Relaxed crystal structures

BaSrV2O6 (P4/mmm), relaxed in r2SCAN:
{"group": "P4/mmm", "cell": {"a": 3.894, "c": 7.755}, "sites": [["Ba", "1a", 0, 0, 0], ["Sr", "1b", 0, 0, 0.5], ["V", "2h", 0.5, 0.5, 0.2559], ["O", "1c", 0.5, 0.5, 0], ["O", "1d", 0.5, 0.5, 0.5], ["O", "4i", 0, 0.5, 0.2587]]}

Ba4MnNb3O12 (Im-3m), relaxed in r2SCAN:
{"group": "Im-3m", "cell": {"a": 8.231}, "sites": [["Ba", "8c", 0.25, 0.25, 0.25], ["Mn", "2a", 0, 0, 0], ["Nb", "6b", 0, 0.5, 0.5], ["O", "12d", 0.25, 0, 0.5], ["O", "12e", 0.2632, 0, 0]]}

BaSrCrMoO6 (F-43m), relaxed in r2SCAN:
{"group": "F-43m", "cell": {"a": 7.908}, "sites": [["Cr", "4a", 0, 0, 0], ["Mo", "4b", 0.5, 0.5, 0.5], ["Ba", "4c", 0.25, 0.25, 0.25], ["Sr", "4d", 0.75, 0.75, 0.75], ["O", "24f", 0.2515, 0, 0]]}

BaTiHO2 (P4/mmm), relaxed in r2SCAN:
{"group": "P4/mmm", "cell": {"a": 4.036, "c": 3.965}, "sites": [["Ba", "1d", 0.5, 0.5, 0.5], ["Ti", "1a", 0, 0, 0], ["O", "2f", 0, 0.5, 0], ["H", "1b", 0, 0, 0.5]]}

KBa2Ti2H3O4 (I4/mmm), relaxed in r2SCAN:
{"group": "I4/mmm", "cell": {"a": 4.032, "c": 21.723}, "sites": [["K", "2b", 0, 0, 0.5], ["Ba", "4e", 0, 0, 0.3292], ["Ti", "4e", 0, 0, 0.089], ["O", "8g", 0, 0.5, 0.0941], ["H", "2a", 0, 0, 0], ["H", "4e", 0, 0, 0.1885]]}

BaTiHO2 (P4/mbm), relaxed in r2SCAN:
{"group": "P4/mbm", "cell": {"a": 5.739, "c": 3.954}, "sites": [["Ba", "2b", 0, 0, 0.5], ["Ti", "2d", 0, 0.5, 0], ["H", "2c", 0, 0.5, 0.5], ["O", "4g", 0.24, 0.74, 0]]}

Ba3Ti3H2O7 (P4/mmm), relaxed in r2SCAN:
{"group": "P4/mmm", "cell": {"a": 4.008, "c": 12.074}, "sites": [["Ba", "2h", 0.5, 0.5, 0.1668], ["Ba", "1d", 0.5, 0.5, 0.5], ["Ti", "1a", 0, 0, 0], ["Ti", "2g", 0, 0, 0.3403], ["O", "2f", 0, 0.5, 0], ["O", "4i", 0, 0.5, 0.3279], ["O", "1b", 0, 0, 0.5], ["H", "2g", 0, 0, 0.1643]]}

KBa3Ti4H4O8 (P4/mmm), relaxed in SCAN:
{"group": "P4/mmm", "cell": {"a": 5.629, "c": 7.936}, "sites": [["K", "1a", 0, 0, 0], ["Ba", "1c", 0.5, 0.5, 0], ["Ba", "1b", 0, 0, 0.5], ["Ba", "1d", 0.5, 0.5, 0.5], ["Ti", "4i", 0, 0.5, 0.248], ["H", "2f", 0, 0.5, 0], ["H", "2e", 0, 0.5, 0.5], ["O", "8r", 0.2512, 0.2512, 0.2523]]}

Ba4ScCrMo2O12 (R-3m), relaxed in r2SCAN:
{"group": "R-3m", "cell": {"a": 5.714, "c": 28.01}, "sites": [["Cr", "3a", 0, 0, 0], ["Sc", "3b", 0, 0, 0.5], ["Mo", "6c", 0, 0, 0.252], ["Ba", "6c", 0, 0, 0.124], ["Ba", "6c", 0, 0, 0.3743], ["O", "18h", 0.8323, 0.1677, 0.0413], ["O", "18h", 0.8273, 0.1727, 0.5439]]}

Ba4CrHfMo2O12 (R-3m), relaxed in r2SCAN:
{"group": "R-3m", "cell": {"a": 5.742, "c": 28.066}, "sites": [["Cr", "3a", 0, 0, 0], ["Hf", "3b", 0, 0, 0.5], ["Mo", "6c", 0, 0, 0.2529], ["Ba", "6c", 0, 0, 0.1227], ["Ba", "6c", 0, 0, 0.3732], ["O", "18h", 0.8334, 0.1666, 0.0413], ["O", "18h", 0.8301, 0.1699, 0.5432]]}

Ba4ScCrW2O12 (R-3m), relaxed in SCAN:
{"group": "R-3m", "cell": {"a": 5.71, "c": 27.988}, "sites": [["Cr", "3a", 0, 0, 0], ["Sc", "3b", 0, 0, 0.5], ["W", "6c", 0, 0, 0.2521], ["Ba", "6c", 0, 0, 0.1241], ["Ba", "6c", 0, 0, 0.3744], ["O", "18h", 0.8314, 0.1686, 0.0415], ["O", "18h", 0.8269, 0.1731, 0.544]]}

LiBa4CrRe2O12 (R-3m), relaxed in r2SCAN+U:
{"group": "R-3m", "cell": {"a": 5.687, "c": 27.918}, "sites": [["Cr", "3a", 0, 0, 0], ["Li", "3b", 0, 0, 0.5], ["Re", "6c", 0, 0, 0.2511], ["Ba", "6c", 0, 0, 0.1264], ["Ba", "6c", 0, 0, 0.3761], ["O", "18h", 0.8309, 0.1691, 0.0411], ["O", "18h", 0.8229, 0.1771, 0.5462]]}

KBa2CrMo2O9 (P-3m1), relaxed in r2SCAN:
{"group": "P-3m1", "cell": {"a": 5.614, "c": 6.898}, "sites": [["K", "1a", 0, 0, 0], ["Ba", "2d", "1/3", "2/3", 0.666], ["Cr", "1b", 0, 0, 0.5], ["Mo", "2d", "1/3", "2/3", 0.1689], ["O", "3e", 0.5, 0, 0], ["O", "6i", 0.1691, 0.8309, 0.3327]]}

KBa2CrMo2O9 (P-3m1), relaxed in SCAN:
{"group": "P-3m1", "cell": {"a": 5.607, "c": 6.887}, "sites": [["K", "1a", 0, 0, 0], ["Ba", "2d", "1/3", "2/3", 0.6661], ["Cr", "1b", 0, 0, 0.5], ["Mo", "2d", "1/3", "2/3", 0.1689], ["O", "3e", 0.5, 0, 0], ["O", "6i", 0.1691, 0.8309, 0.3326]]}

KBa2VMo2O9 (P-3m1), relaxed in SCAN:
{"group": "P-3m1", "cell": {"a": 5.622, "c": 6.896}, "sites": [["K", "1a", 0, 0, 0], ["Ba", "2d", "1/3", "2/3", 0.6685], ["V", "1b", 0, 0, 0.5], ["Mo", "2d", "1/3", "2/3", 0.1701], ["O", "3e", 0.5, 0, 0], ["O", "6i", 0.1701, 0.8299, 0.3313]]}

KBa2CrNbReO9 (P3m1), relaxed in r2SCAN:
{"group": "P3m1", "cell": {"a": 5.636, "c": 6.93}, "sites": [["K", "1a", 0, 0, 0], ["Ba", "1b", "1/3", "2/3", 0.6654], ["Ba", "1c", "2/3", "1/3", 0.3314], ["Cr", "1a", 0, 0, 0.4961], ["Re", "1b", "1/3", "2/3", 0.1707], ["Nb", "1c", "2/3", "1/3", 0.827], ["O", "3d", 0.4978, 0.5022, 0.0028], ["O", "3d", 0.1697, 0.8303, 0.332], ["O", "3d", 0.832, 0.168, 0.6651]]}

KBa2CrNbReO9 (P63mc), relaxed in r2SCAN:
{"group": "P6_3mc", "cell": {"a": 5.724, "c": 14.059}, "sites": [["Nb", "2a", 0, 0, 0.998], ["Ba", "2a", 0, 0, 0.2494], ["K", "2b", "1/3", "2/3", 0.0932], ["Ba", "2b", "1/3", "2/3", 0.4009], ["Re", "2b", "1/3", "2/3", 0.6596], ["Cr", "2b", "1/3", "2/3", 0.8458], ["O", "6c", 0.5166, 0.4834, 0.2513], ["O", "6c", 0.8317, 0.1683, 0.0835], ["O", "6c", 0.8363, 0.1637, 0.4205]]}

KBa2CrNbReO9 (P63/mmc), relaxed in r2SCAN:
{"group": "P6_3/mmc", "cell": {"a": 5.697, "c": 27.72}, "sites": [["K", "2a", 0, 0, 0], ["K", "2b", 0, 0, 0.25], ["Ba", "4f", "1/3", "2/3", 0.0822], ["Ba", "4f", "1/3", "2/3", 0.6714], ["Nb", "4f", "1/3", "2/3", 0.5443], ["Cr", "4e", 0, 0, 0.1246], ["Re", "4f", "1/3", "2/3", 0.2045], ["O", "6g", 0.5, 0, 0], ["O", "12k", 0.8313, 0.6626, 0.0841], ["O", "12k", 0.1692, 0.3384, 0.1659], ["O", "6h", 0.49, 0.98, 0.25]]}
